Relaxed structures from a DFT study of the etch step (*Si)SiCl3 → *SiCl + SiCl2(g) (SiCl2 leaving; once the site has reacted with 2 HCl) on Si(100)-(2×1), with one Cl on each dimer atom

They can include metastable forms and reference structures, such as a clean host or a free molecule. Learned potentials proposed many of the starting structures, and made any amorphous part.

A slab (Cl8H18Si55), relaxed in r2SCAN+rVV10 with the first 32 atoms held:
81
Lattice="10.8715 0 0 0 10.8715 0 0 0 27.5" pbc="T T F"
H 0.805 0.805 6.004
H 6.24 0.804 6
H 1.913 1.913 6.004
H 7.35 1.914 6
H 3.523 3.523 6.004
H 8.958 3.522 6
H 4.63 4.63 6.004
H 10.068 4.632 6
H 0.804 6.24 6
H 6.241 6.241 6.004
H 1.914 7.35 6
H 7.348 7.348 6.004
H 3.522 8.958 6
H 8.959 8.959 6.004
H 4.632 10.068 6
H 10.066 10.066 6.004
Si 0 0 6.927
Si 5.436 0 6.927
Si 2.718 2.718 6.927
Si 8.154 2.718 6.927
Si 0 5.436 6.927
Si 5.436 5.436 6.927
Si 2.718 8.154 6.927
Si 8.154 8.154 6.927
Si 4.077 1.359 8.286
Si 9.513 1.359 8.286
Si 1.359 4.077 8.286
Si 6.795 4.077 8.286
Si 4.077 6.795 8.286
Si 9.513 6.795 8.286
Si 1.359 9.513 8.286
Si 6.795 9.513 8.286
Si 8.134 0.019 9.643
Si 5.449 2.693 9.647
Si 10.863 2.731 9.645
Si 8.169 5.414 9.624
Si 2.699 5.452 9.639
Si 0.026 8.12 9.641
Si 5.417 8.174 9.636
Si 2.725 0.017 9.667
Si 4.077 4.085 10.935
Si 6.812 6.798 10.91
Si 9.525 9.511 10.914
Si 1.379 1.426 11.009
Si 9.482 4.043 11.03
Si 4.079 9.522 11.048
Si 6.784 1.348 11.077
Si 1.357 6.772 11.073
Si 5.474 5.419 12.221
Si 8.158 8.16 12.242
Si 0.011 10.86 12.248
Si 2.742 2.831 12.386
Si 10.81 5.399 12.413
Si 2.738 8.152 12.426
Si 8.156 2.689 12.468
Si 5.429 10.856 12.473
Si 4.237 6.796 13.627
Si 9.517 1.198 13.726
Si 4.021 1.405 13.749
Si 6.752 4.128 13.711
Si 9.443 6.828 13.691
Si 6.871 9.444 13.741
Si 1.323 9.548 13.698
Si 1.179 3.967 13.811
H 3.523 5.874 14.525
Si 2.212 0.461 14.941
Si 7.664 5.926 14.933
Si 5.971 7.65 14.922
Si 10.423 8.583 14.893
Si 0.406 2.065 14.953
Si 5.215 2.953 15.042
Si 8.692 10.255 14.962
Cl 1.553 5.149 15.493
H 4.241 3.908 15.629
Cl 6.212 2.039 16.586
Cl 0.089 8.098 16.82
Cl 5.368 8.088 16.841
Cl 2.722 0.003 16.882
Cl 10.758 2.497 16.894
Cl 8.164 5.425 16.865
Cl 8.377 10.508 16.979

A slab (Cl8H18Si55), relaxed in r2SCAN+rVV10 with the first 32 atoms held:
81
Lattice="10.8715 0 0 0 10.8715 0 0 0 27.5" pbc="T T F"
H 0.805 0.805 6.004
H 6.24 0.804 6
H 1.913 1.913 6.004
H 7.35 1.914 6
H 3.523 3.523 6.004
H 8.958 3.522 6
H 4.63 4.63 6.004
H 10.068 4.632 6
H 0.804 6.24 6
H 6.241 6.241 6.004
H 7.348 7.348 6.004
H 1.914 7.35 6
H 3.522 8.958 6
H 8.959 8.959 6.004
H 4.632 10.068 6
H 10.066 10.066 6.004
Si 0 0 6.927
Si 5.436 0 6.927
Si 2.718 2.718 6.927
Si 8.154 2.718 6.927
Si 0 5.436 6.927
Si 5.436 5.436 6.927
Si 2.718 8.154 6.927
Si 8.154 8.154 6.927
Si 4.077 1.359 8.286
Si 9.513 1.359 8.286
Si 1.359 4.077 8.286
Si 6.795 4.077 8.286
Si 4.077 6.795 8.286
Si 9.513 6.795 8.286
Si 1.359 9.513 8.286
Si 6.795 9.513 8.286
Si 8.133 0.02 9.643
Si 5.45 2.693 9.649
Si 10.864 2.73 9.644
Si 8.171 5.414 9.624
Si 2.699 5.452 9.639
Si 0.027 8.121 9.641
Si 5.417 8.174 9.635
Si 2.726 0.017 9.667
Si 4.078 4.085 10.934
Si 6.812 6.799 10.91
Si 9.526 9.512 10.913
Si 1.38 1.428 11.009
Si 9.482 4.043 11.031
Si 4.078 9.521 11.049
Si 6.785 1.347 11.077
Si 1.359 6.771 11.073
Si 5.472 5.42 12.22
Si 8.16 8.161 12.242
Si 0.011 10.86 12.248
Si 2.745 2.831 12.386
Si 10.812 5.399 12.411
Si 2.739 8.152 12.428
Si 8.157 2.691 12.468
Si 5.43 10.855 12.474
Si 4.238 6.795 13.629
Si 9.518 1.199 13.728
Si 4.024 1.405 13.748
Si 6.75 4.13 13.71
Si 9.446 6.829 13.69
Si 6.873 9.444 13.741
Si 1.323 9.547 13.696
Si 1.178 3.965 13.809
H 3.524 5.871 14.524
Si 2.217 0.459 14.937
Si 7.666 5.927 14.93
Si 5.973 7.65 14.922
Si 10.425 8.585 14.894
Si 0.411 2.062 14.954
Si 5.217 2.95 15.042
Si 8.693 10.257 14.964
Cl 1.546 5.155 15.489
H 4.242 3.905 15.63
Cl 6.219 2.037 16.583
Cl 0.088 8.102 16.822
Cl 5.368 8.082 16.842
Cl 10.774 2.494 16.897
Cl 8.169 5.424 16.862
Cl 2.734 10.867 16.874
Cl 8.369 10.517 16.978

A slab (Cl8H18Si55), relaxed in r2SCAN+rVV10 with the first 32 atoms held:
81
Lattice="10.8715 0 0 0 10.8715 0 0 0 27.5" pbc="T T F"
H 0.805 0.805 6.004
H 6.24 0.804 6
H 1.913 1.913 6.004
H 7.35 1.914 6
H 3.523 3.523 6.004
H 8.958 3.522 6
H 4.63 4.63 6.004
H 10.068 4.632 6
H 0.804 6.24 6
H 6.241 6.241 6.004
H 1.914 7.35 6
H 7.348 7.348 6.004
H 3.522 8.958 6
H 8.959 8.959 6.004
H 4.632 10.068 6
H 10.066 10.066 6.004
Si 0 0 6.927
Si 5.436 0 6.927
Si 2.718 2.718 6.927
Si 8.154 2.718 6.927
Si 0 5.436 6.927
Si 5.436 5.436 6.927
Si 2.718 8.154 6.927
Si 8.154 8.154 6.927
Si 4.077 1.359 8.286
Si 9.513 1.359 8.286
Si 1.359 4.077 8.286
Si 6.795 4.077 8.286
Si 4.077 6.795 8.286
Si 9.513 6.795 8.286
Si 1.359 9.513 8.286
Si 6.795 9.513 8.286
Si 8.133 0.019 9.643
Si 5.449 2.693 9.649
Si 10.864 2.729 9.644
Si 8.171 5.414 9.624
Si 2.699 5.452 9.639
Si 0.026 8.121 9.641
Si 5.417 8.173 9.635
Si 2.726 0.017 9.667
Si 4.077 4.085 10.934
Si 6.813 6.8 10.91
Si 9.525 9.511 10.914
Si 1.379 1.427 11.009
Si 9.482 4.042 11.031
Si 4.077 9.52 11.048
Si 6.784 1.347 11.077
Si 1.357 6.77 11.073
Si 5.473 5.421 12.218
Si 8.159 8.161 12.243
Si 0.01 10.86 12.248
Si 2.743 2.831 12.386
Si 10.81 5.398 12.412
Si 2.738 8.151 12.426
Si 8.156 2.689 12.468
Si 5.428 10.855 12.474
Si 4.236 6.792 13.626
Si 9.515 1.197 13.729
Si 4.02 1.405 13.747
Si 6.749 4.129 13.709
Si 9.444 6.827 13.69
Si 6.868 9.443 13.741
Si 1.321 9.545 13.695
Si 1.175 3.963 13.811
H 3.521 5.861 14.514
Si 2.215 0.458 14.937
Si 7.663 5.926 14.93
Si 5.969 7.648 14.923
Si 10.424 8.581 14.893
Si 0.408 2.06 14.954
Si 5.217 2.948 15.042
Si 8.692 10.252 14.964
Cl 1.549 5.149 15.491
H 4.245 3.901 15.639
Cl 6.227 2.026 16.572
Cl 0.089 8.095 16.819
Cl 5.369 8.082 16.845
Cl 10.766 2.487 16.898
Cl 8.163 5.425 16.862
Cl 2.737 10.866 16.873
Cl 8.375 10.506 16.981
